Relaxed structures from a DFT study of N on O's site at the threading screw (c-type) dislocation in ZnO (P63mc)

They can include metastable forms and reference structures, such as a clean host or a free molecule. Learned potentials proposed many of the starting structures, and made any amorphous part.

Carriers that the clean core traps (336 O and 336 Zn atoms, charge +1, net moment 1 μB), relaxed in r2SCAN:
672
Lattice="17.7143 -19.567 2.6031 20.9673 19.567 -2.603 0 0 10.4225" pbc="T T T"
O 27.647 12.124 -1.488
O 18.045 12.107 -1.398
O 16.451 14.874 -1.387
O 21.231 12.128 -1.266
O 24.444 12.13 -1.296
O 19.614 14.962 -1.159
Zn 14.755 10.24 -1.064
O 22.835 14.953 -1.102
Zn 16.396 7.48 -0.854
Zn 27.697 10.242 -0.911
Zn 16.377 12.986 -0.855
Zn 26.09 7.434 -0.776
Zn 18.005 10.238 -0.792
O 21.214 17.766 -0.836
Zn 19.613 7.438 -0.669
Zn 21.228 10.246 -0.678
Zn 24.465 10.246 -0.716
Zn 26.086 13.043 -0.703
Zn 17.994 4.652 -0.578
Zn 22.854 7.443 -0.642
Zn 22.843 13.045 -0.596
Zn 19.605 13.055 -0.648
Zn 24.495 4.639 -0.534
Zn 21.238 4.653 -0.478
Zn 17.962 15.847 -0.548
Zn 21.215 15.838 -0.404
Zn 19.631 1.879 -0.232
Zn 22.877 1.873 -0.222
O 5.12 4.65 -0.109
O 32.288 1.887 0.01
Zn 24.445 -0.893 0.131
Zn 1.861 0.902 0.095
Zn 5.105 0.892 0.098
Zn 37.285 0.896 0.138
O 8.3 4.771 0.091
Zn 14.605 -0.887 0.195
Zn 8.305 0.848 0.2
O 9.766 2.126 0.182
O 34.025 4.655 0.228
Zn 27.645 -0.846 0.258
Zn 33.943 0.89 0.253
O 9.99 7.455 0.423
Zn 16.35 -3.662 0.524
Zn 6.719 3.667 0.505
O 11.456 -4.641 0.625
Zn 26.055 -3.665 0.557
O 11.643 4.644 0.612
O 11.596 10.257 0.569
O 30.977 -4.646 0.696
O 30.803 4.647 0.71
Zn 30.87 -1.543 0.83
Zn 11.535 1.543 0.764
O 13.214 7.464 0.79
Zn 27.605 -6.575 0.949
Zn 13.132 -3.588 0.866
Zn 32.478 3.589 0.94
Zn 9.823 3.925 0.935
Zn 8.277 6.578 0.86
O 29.24 7.448 0.92
O 14.81 10.274 0.917
Zn 29.156 -3.924 1.008
O 8.278 -4.612 1.097
O 13.439 1.995 1.093
O 14.833 4.694 1.142
O 16.426 7.468 1.124
O 27.63 10.246 1.067
O 16.398 13.11 1.12
Zn 11.565 -6.498 1.248
O 32.774 -1.993 1.159
O 9.954 -1.716 1.211
O 27.626 4.615 1.173
Zn 11.537 6.527 1.223
O 26.029 7.439 1.201
O 18.019 10.282 1.185
Zn 30.867 -6.522 1.328
O 29.296 1.719 1.28
O 19.613 7.439 1.31
O 22.826 7.443 1.338
O 21.219 10.271 1.301
O 24.428 10.272 1.262
O 19.612 13.106 1.331
O 26.035 13.092 1.278
Zn 9.949 -9.321 1.385
O 5.095 -4.614 1.406
O 17.995 4.609 1.402
O 24.441 4.616 1.45
Zn 30.917 6.496 1.355
Zn 13.139 9.337 1.388
O 22.822 13.089 1.382
O 17.986 15.926 1.43
Zn 9.971 -3.695 1.518
O 21.216 4.617 1.502
Zn 29.301 9.314 1.541
Zn 8.346 -6.513 1.618
O 6.706 -1.81 1.585
O 26.051 1.812 1.635
Zn 29.318 3.697 1.594
Zn 14.735 12.137 1.551
O 21.207 15.897 1.574
Zn 32.482 -3.827 1.739
O 3.488 -1.808 1.741
O 35.689 -1.766 1.718
O 16.353 1.769 1.669
O 19.593 1.805 1.749
Zn 13.147 3.832 1.663
Zn 27.693 6.511 1.712
Zn 14.756 6.586 1.658
Zn 16.367 9.348 1.705
O 22.834 1.808 1.76
Zn 26.061 9.31 1.803
Zn 17.97 12.143 1.834
Zn 27.661 12.082 1.751
Zn 16.309 14.962 1.807
Zn 17.975 6.519 1.904
Zn 19.595 9.323 1.89
Zn 22.832 9.324 1.927
Zn 24.447 12.123 1.934
Zn 6.752 -3.743 2.008
Zn 16.338 3.724 2
Zn 21.216 6.524 2.009
Zn 24.455 6.522 1.955
Zn 21.204 12.127 1.964
O 17.928 -0.993 2.088
O 21.205 -0.981 2.079
O 24.469 -0.985 2.12
O 1.861 0.983 2.079
O 5.128 0.985 2.087
O 37.268 0.997 2.122
Zn 26.093 3.744 2.066
Zn 19.563 14.933 2.074
Zn 22.821 14.913 2.127
Zn 3.498 -3.734 2.172
O 14.565 -1.045 2.228
O 8.354 1.011 2.201
Zn 19.588 3.733 2.18
Zn 22.838 3.734 2.195
O 27.692 -1.007 2.258
Zn 8.254 -0.927 2.286
Zn 11.054 -0.645 2.269
Zn 30.396 0.646 2.337
Zn 27.597 0.931 2.345
Zn 14.636 0.961 2.295
O 33.907 1.048 2.285
O 19.578 -14.917 2.437
O 19.579 -3.753 2.367
O 22.834 -3.752 2.39
Zn 5.113 -0.957 2.443
Zn 33.974 -0.958 2.355
Zn 21.181 17.696 2.385
O 16.309 -14.919 2.529
O 16.324 -3.752 2.503
O 26.086 -3.753 2.548
Zn 1.873 -0.948 2.489
Zn 37.307 -0.943 2.492
Zn 17.965 0.947 2.458
Zn 21.212 0.95 2.49
Zn 24.453 0.957 2.477
O 6.749 3.755 2.495
O 17.957 -12.134 2.629
O 21.205 -12.122 2.6
O 19.585 -9.327 2.638
O 17.966 -6.529 2.61
O 21.205 -6.529 2.556
O 24.422 -12.083 2.723
O 22.818 -9.31 2.673
O 24.455 -6.534 2.658
O 11.539 1.117 2.701
O 14.714 -12.116 2.818
O 16.35 -9.339 2.755
O 14.725 -6.57 2.819
Zn 19.572 -1.83 2.8
Zn 22.826 -1.828 2.823
O 30.874 -1.118 2.768
Zn 3.49 1.827 2.805
O 8.348 6.565 2.837
O 26.071 -9.337 2.864
O 27.677 -6.561 2.926
O 13.08 -3.793 2.855
Zn 16.299 -1.808 2.857
Zn 6.712 1.826 2.917
Zn 35.643 1.809 2.906
O 9.948 3.847 2.886
O 32.428 3.796 2.929
Zn 17.961 -15.883 3.011
Zn 21.198 -15.888 2.993
O 13.101 -9.318 3.02
O 29.28 -3.846 2.959
Zn 26.047 -1.823 2.965
O 9.989 9.317 3.021
O 11.468 -12.114 3.129
Zn 17.977 -4.624 3.122
Zn 21.201 -4.625 3.064
Zn 5.095 4.632 3.112
Zn 14.728 -15.903 3.182
Zn 19.59 -13.086 3.181
Zn 22.805 -13.085 3.231
Zn 19.596 -7.446 3.227
O 11.491 -6.506 3.228
Zn 24.427 -4.627 3.153
Zn 9.815 1.92 3.228
O 11.6 6.494 3.205
Zn 16.363 -13.091 3.286
Zn 17.991 -10.279 3.3
Zn 21.2 -10.264 3.264
Zn 22.807 -7.43 3.258
O 30.925 -6.493 3.311
Zn 14.778 -4.674 3.321
Zn 29.149 -1.917 3.293
O 30.847 6.509 3.336
Zn 24.398 -10.235 3.388
O 9.882 -9.31 3.363
Zn 16.394 -7.462 3.351
Zn 26.008 -7.46 3.448
Zn 13.198 -1.933 3.416
Zn 8.25 4.682 3.398
Zn 34.128 4.67 3.395
O 13.206 9.292 3.367
Zn 13.143 -13.073 3.537
Zn 14.768 -10.261 3.487
Zn 27.579 -4.674 3.47
O 9.769 -3.834 3.488
Zn 32.544 1.933 3.483
O 29.245 9.316 3.521
O 14.816 12.11 3.527
Zn 27.641 -10.241 3.646
Zn 13.167 -7.452 3.649
O 8.249 -6.546 3.598
O 13.14 3.585 3.631
O 29.122 3.837 3.565
O 14.789 6.457 3.632
Zn 9.924 7.448 3.641
O 32.47 -3.583 3.707
O 27.607 6.551 3.693
O 16.41 9.286 3.681
O 27.629 12.112 3.73
Zn 11.552 -10.264 3.797
Zn 29.246 -7.433 3.757
Zn 11.547 -4.625 3.823
O 26.021 9.325 3.782
Zn 11.539 10.259 3.803
O 18.021 12.117 3.81
O 16.429 14.949 3.78
Zn 30.804 -4.634 3.948
Zn 11.474 4.643 3.865
Zn 30.898 4.622 3.91
O 18.002 6.463 3.882
O 24.424 6.478 3.936
O 19.619 9.292 3.868
O 22.827 9.305 3.907
O 21.224 12.127 3.944
O 24.436 12.145 3.913
Zn 9.948 -7.456 4.014
O 6.676 -3.647 3.998
O 11.35 -1.369 3.983
O 16.373 3.645 3.977
O 21.217 6.48 3.987
Zn 13.123 7.441 4.037
O 30.699 1.367 4.052
O 26.029 3.649 4.055
Zn 29.304 7.449 4.135
Zn 14.75 10.244 4.149
O 19.612 14.95 4.058
O 22.837 14.957 4.108
O 3.46 -3.672 4.152
O 19.594 3.674 4.158
O 22.814 3.673 4.174
O 8.181 -0.796 4.266
O 14.613 0.84 4.295
O 27.531 0.795 4.326
Zn 14.691 4.611 4.336
Zn 27.684 10.231 4.308
Zn 16.36 13.053 4.32
Zn 8.269 -4.763 4.376
Zn 9.559 -2.143 4.36
Zn 32.111 -1.726 4.421
O 5.055 -0.877 4.423
O 33.945 -0.833 4.355
O 17.939 0.889 4.435
Zn 12.778 1.731 4.353
Zn 28.907 2.142 4.427
Zn 16.352 7.433 4.352
Zn 26.042 7.48 4.442
Zn 17.978 10.241 4.408
O 21.221 17.761 4.367
O 1.84 -0.889 4.468
O 37.27 -0.883 4.469
O 21.19 0.891 4.469
O 24.405 0.876 4.457
Zn 27.619 4.76 4.452
Zn 19.586 7.439 4.537
Zn 21.211 10.245 4.533
Zn 24.444 10.265 4.496
Zn 26.079 13.055 4.509
Zn 5.096 -4.653 4.631
Zn 17.943 4.639 4.635
Zn 22.828 7.45 4.571
Zn 19.593 13.043 4.561
Zn 22.832 13.051 4.616
Zn 21.201 4.656 4.732
Zn 24.442 4.653 4.677
Zn 17.961 15.824 4.673
O 16.352 -1.873 4.845
O 19.601 -1.874 4.782
O 22.866 -1.877 4.805
Zn 35.583 -1.849 4.85
O 3.519 1.874 4.787
Zn 16.247 1.856 4.8
Zn 21.215 15.835 4.802
Zn 6.669 -1.872 4.905
O 26.162 -1.865 4.95
O 6.817 1.861 4.902
O 35.688 1.881 4.895
O 17.955 -15.809 4.991
O 21.211 -15.816 4.974
O 21.227 -4.648 5.045
Zn 3.46 -1.879 4.978
Zn 19.558 1.875 4.97
Zn 22.804 1.878 4.997
Zn 26.013 1.871 4.957
O 17.97 -4.647 5.102
O 24.496 -4.647 5.137
O 5.152 4.642 5.096
O 14.701 -15.813 5.161
O 19.595 -13.036 5.16
O 22.834 -13.03 5.212
O 21.219 -10.236 5.244
O 19.6 -7.443 5.207
O 22.848 -7.431 5.237
O 29.485 -1.888 5.223
O 10.145 1.881 5.157
O 16.344 -13.036 5.266
O 17.985 -10.257 5.278
O 16.383 -7.481 5.328
O 14.792 -4.767 5.301
Zn 17.986 -0.889 5.31
Zn 21.229 -0.9 5.307
Zn 24.487 -0.895 5.349
Zn 1.886 0.902 5.307
Zn 5.146 0.893 5.315
Zn 37.327 0.895 5.343
Zn 17.951 -17.733 5.421
O 24.453 -10.225 5.365
O 26.091 -7.451 5.425
O 27.747 -4.656 5.44
O 13.327 -2.122 5.393
Zn 14.785 -0.843 5.41
Zn 8.489 0.888 5.404
O 8.408 4.649 5.367
O 34.134 4.781 5.375
O 13.109 -12.996 5.512
O 14.732 -10.228 5.465
Zn 27.829 -0.89 5.465
Zn 34.126 0.85 5.47
O 32.671 2.135 5.46
O 13.102 -7.451 5.632
Zn 19.606 -3.676 5.601
Zn 22.843 -3.682 5.618
O 10.004 7.444 5.621
Zn 19.588 -14.94 5.668
O 29.337 -7.458 5.737
Zn 16.371 -3.663 5.715
Zn 6.741 3.662 5.736
Zn 16.359 -14.944 5.767
Zn 21.202 -12.118 5.832
O 11.494 -10.251 5.778
Zn 17.999 -6.48 5.836
Zn 21.214 -6.478 5.79
O 11.448 -4.637 5.822
Zn 26.077 -3.664 5.79
O 11.633 4.641 5.837
O 11.598 10.246 5.783
Zn 17.991 -12.137 5.863
Zn 19.601 -9.301 5.87
Zn 22.81 -9.285 5.91
Zn 24.443 -6.475 5.894
O 30.968 -4.65 5.921
O 30.794 4.651 5.909
Zn 14.782 -12.112 6.038
Zn 24.397 -12.096 5.97
Zn 16.403 -9.332 5.989
O 9.878 -7.454 5.998
Zn 11.556 -1.541 5.973
Zn 30.903 1.548 6.041
O 13.202 7.44 6.014
Zn 26.037 -9.305 6.096
Zn 14.815 -6.576 6.069
Zn 27.663 -6.494 6.145
Zn 13.268 -3.921 6.144
Zn 9.958 3.587 6.077
Zn 8.331 6.494 6.055
O 29.231 7.477 6.119
O 14.809 10.248 6.127
Zn 13.165 -9.323 6.248
Zn 29.293 -3.589 6.151
Zn 32.615 3.929 6.221
O 9.653 -1.988 6.304
O 14.811 4.611 6.309
O 16.411 7.435 6.329
O 27.644 10.289 6.288
O 16.449 13.016 6.3
Zn 11.559 -12.127 6.371
Zn 11.554 -6.521 6.431
O 8.257 -4.687 6.351
O 13.136 1.717 6.424
O 28.998 1.996 6.371
O 27.606 4.699 6.428
O 26.018 7.476 6.421
O 18.03 10.236 6.386
O 32.474 -1.719 6.492
Zn 11.523 6.497 6.46
Zn 30.904 6.528 6.541
O 19.619 7.426 6.517
O 21.228 10.265 6.513
O 24.431 10.286 6.475
O 19.63 13.088 6.542
O 26.053 13.109 6.489
Zn 9.952 -9.328 6.592
Zn 30.855 -6.499 6.566
O 5.093 -4.602 6.612
O 17.996 4.612 6.619
O 22.83 7.442 6.55
Zn 13.139 9.316 6.596
O 22.836 13.092 6.594
Zn 13.118 3.696 6.729
O 21.225 4.613 6.713
O 24.445 4.612 6.657
Zn 14.753 12.114 6.742
O 18.026 15.92 6.663
Zn 32.453 -3.697 6.805
O 35.719 -1.811 6.846
O 16.384 1.811 6.797
Zn 14.743 6.511 6.831
Zn 29.308 9.339 6.754
O 21.24 15.896 6.781
Zn 8.335 -6.58 6.866
Zn 9.943 -3.826 6.873
O 6.736 -1.764 6.878
O 26.082 1.77 6.929
Zn 16.366 9.317 6.905
O 3.496 -1.801 6.96
O 19.603 1.809 6.953
O 22.845 1.803 6.979
Zn 29.289 3.831 6.951
Zn 27.683 6.588 6.961
Zn 26.072 9.35 7.023
Zn 18.012 12.082 7.046
Zn 17.975 6.521 7.113
Zn 19.611 9.305 7.102
Zn 22.844 9.323 7.139
Zn 24.468 12.138 7.146
Zn 16.437 14.807 7.06
Zn 6.751 -3.719 7.209
Zn 16.338 3.743 7.221
Zn 21.223 6.519 7.221
Zn 24.46 6.52 7.168
Zn 21.227 12.119 7.177
O 17.963 -0.983 7.298
O 21.231 -0.981 7.29
O 24.504 -0.995 7.333
O 1.883 0.983 7.29
O 5.16 0.997 7.299
O 37.301 0.987 7.331
Zn 26.096 3.724 7.267
Zn 19.613 14.914 7.283
Zn 22.854 14.916 7.339
O 17.969 -17.687 7.403
Zn 3.499 -3.729 7.389
O 14.736 -1.008 7.412
O 8.525 1.05 7.438
Zn 19.594 3.735 7.385
Zn 22.846 3.731 7.412
Zn 8.452 -0.956 7.505
O 27.865 -1.047 7.496
Zn 31.374 -0.645 7.546
Zn 12.033 0.648 7.479
Zn 14.835 0.929 7.497
O 34.078 1.009 7.47
O 19.599 -14.917 7.649
O 22.851 -3.758 7.599
O 19.599 -3.749 7.581
Zn 34.174 -0.93 7.556
Zn 27.796 0.96 7.566
Zn 21.252 17.691 7.604
O 16.341 -14.912 7.748
O 16.343 -3.751 7.706
Zn 37.317 -0.954 7.688
Zn 1.876 -0.948 7.7
Zn 5.124 -0.944 7.668
Zn 21.218 0.95 7.701
Zn 24.466 0.944 7.704
Zn 17.977 0.959 7.655
O 6.764 3.754 7.715
O 17.976 -12.129 7.842
O 21.225 -12.128 7.812
O 19.598 -9.329 7.849
O 17.979 -6.53 7.817
O 21.218 -6.534 7.768
O 26.104 -3.754 7.769
O 24.464 -12.128 7.946
O 22.837 -9.325 7.888
O 24.464 -6.533 7.873
O 11.551 -1.114 7.912
O 14.756 -12.07 8.017
O 16.369 -9.323 7.967
O 14.747 -6.559 8.046
Zn 19.602 -1.826 8.016
Zn 22.855 -1.833 8.029
O 30.897 1.119 7.977
Zn 3.516 1.832 8.012
O 8.361 6.569 8.031
O 26.078 -9.344 8.073
O 27.697 -6.572 8.12
O 13.143 -3.843 8.096
O 29.344 -3.795 8.141
Zn 16.379 -1.823 8.128
Zn 26.129 -1.808 8.116
Zn 6.791 1.809 8.067
O 10.01 3.793 8.067
Zn 17.983 -15.884 8.224
Zn 21.221 -15.888 8.203
O 13.107 -9.306 8.229
Zn 35.723 1.827 8.176
O 32.49 3.848 8.171
O 9.983 9.313 8.233
Zn 17.998 -4.626 8.323
Zn 21.22 -4.629 8.275
Zn 5.11 4.622 8.334
Zn 14.748 -15.899 8.373
Zn 19.605 -13.087 8.394
Zn 22.823 -13.095 8.446
O 11.482 -12.097 8.354
Zn 19.607 -7.448 8.438
O 11.491 -6.487 8.414
Zn 24.446 -4.624 8.374
Zn 13.275 -1.916 8.44
O 11.598 6.505 8.441
Zn 16.378 -13.082 8.493
Zn 18.003 -10.277 8.514
Zn 21.212 -10.269 8.476
Zn 22.821 -7.441 8.468
O 30.925 -6.511 8.546
Zn 32.621 1.92 8.504
Zn 8.311 4.672 8.533
O 30.845 6.498 8.523
Zn 24.419 -10.266 8.593
O 9.886 -9.282 8.574
Zn 16.416 -7.457 8.577
Zn 26.025 -7.461 8.645
Zn 14.842 -4.677 8.608
Zn 27.644 -4.671 8.605
Zn 9.891 1.933 8.629
O 13.206 9.305 8.577
Zn 14.785 -10.227 8.704
Zn 29.227 -1.932 8.693
O 13.319 3.833 8.7
Zn 34.191 4.68 8.681
O 29.25 9.301 8.732
O 14.827 12.102 8.725
Zn 13.197 -12.986 8.766
Zn 13.168 -7.438 8.85
O 8.302 -6.451 8.841
O 32.648 -3.835 8.775
O 9.949 -3.581 8.841
O 14.84 6.544 8.812
Zn 27.642 -10.259 8.854
O 29.301 3.586 8.918
O 27.659 6.462 8.935
Zn 9.92 7.446 8.862
O 16.43 9.318 8.886
Zn 11.554 -10.239 9.011
Zn 29.247 -7.445 8.977
Zn 11.542 4.624 9.036
O 26.044 9.296 8.999
Zn 11.535 10.248 9.012
Zn 11.616 -4.637 9.075
Zn 30.873 -4.623 9.12
O 18.023 6.474 9.095
O 24.447 6.467 9.146
O 19.637 9.288 9.081
O 22.839 9.299 9.118
Zn 9.968 -7.432 9.247
O 6.717 -3.64 9.188
O 11.739 1.364 9.198
O 16.413 3.648 9.211
O 26.07 3.645 9.245
Zn 30.966 4.64 9.16
O 21.238 6.477 9.199
Zn 13.14 7.451 9.229
O 31.072 -1.36 9.264
O 3.494 -3.671 9.368
O 19.63 3.673 9.365
O 22.851 3.672 9.389
Zn 29.322 7.438 9.366
Zn 8.398 -4.606 9.546
O 8.474 -0.835 9.505
O 34.24 -0.794 9.536
O 14.909 0.795 9.478
Zn 6.738 -7.425 9.561
Zn 32.864 -2.141 9.638
Zn 10.304 -1.728 9.565
O 5.15 -0.885 9.645
O 27.824 0.836 9.565
O 18.035 0.879 9.635
Zn 29.655 1.73 9.633
Zn 13.53 2.142 9.572
Zn 27.747 4.611 9.622
Zn 14.819 4.761 9.589
O 1.898 -0.889 9.679
O 37.365 -0.874 9.668
O 21.25 0.891 9.68
O 24.501 0.886 9.68
Zn 5.146 -4.634 9.845
Zn 6.841 -1.852 10.01
O 19.571 -1.872 9.998
O 22.836 -1.878 10.011
O 3.489 1.877 9.994
O 16.275 -1.861 10.113
O 26.083 -1.878 10.105
O 6.738 1.878 10.057
Zn 16.42 1.873 10.118
Zn 26.187 1.854 10.062
O 17.968 -15.812 10.205
O 21.221 -15.812 10.182
Zn 3.531 -1.872 10.181
Zn 35.757 -1.87 10.168
O 35.61 1.866 10.161
O 17.939 -4.641 10.306
O 21.205 -4.648 10.256
O 14.717 -15.811 10.363
O 19.592 -13.031 10.373
O 22.831 -13.04 10.425
O 19.58 -7.437 10.418
O 22.828 -7.437 10.447
O 24.463 -4.653 10.355
O 12.951 -1.881 10.369
O 16.345 -13.027 10.474
O 17.968 -10.239 10.493
O 21.208 -10.238 10.455
Zn 17.945 -0.892 10.527
Zn 21.204 -0.9 10.518
Zn 17.977 -17.736 10.637
O 24.436 -10.243 10.569
O 26.048 -7.494 10.624
O 16.34 -7.438 10.553
O 27.637 -4.775 10.585
O 14.683 -4.648 10.577
O 13.125 -13.001 10.742
O 14.727 -10.22 10.681
O 29.102 -2.129 10.67
O 13.085 -7.443 10.83
Zn 19.584 -3.678 10.81
Zn 22.821 -3.681 10.831
Zn 19.6 -14.936 10.879
Zn 16.376 -14.934 10.968
Zn 21.204 -12.119 11.043
O 11.492 -10.247 10.989
O 29.32 -7.46 10.96
Zn 21.2 -6.479 10.999
Zn 17.99 -12.123 11.073
Zn 19.594 -9.297 11.081
Zn 22.804 -9.291 11.116
Zn 17.983 -6.471 11.054
Zn 24.425 -6.483 11.099
Zn 24.403 -12.116 11.168
Zn 16.388 -9.298 11.202
O 9.887 -7.444 11.223
Zn 14.794 -12.097 11.264
Zn 26.017 -9.337 11.307
Zn 14.758 -6.493 11.266
Zn 13.16 -9.306 11.462
Zn 11.556 -12.125 11.571
O 17.938 -17.689 12.619
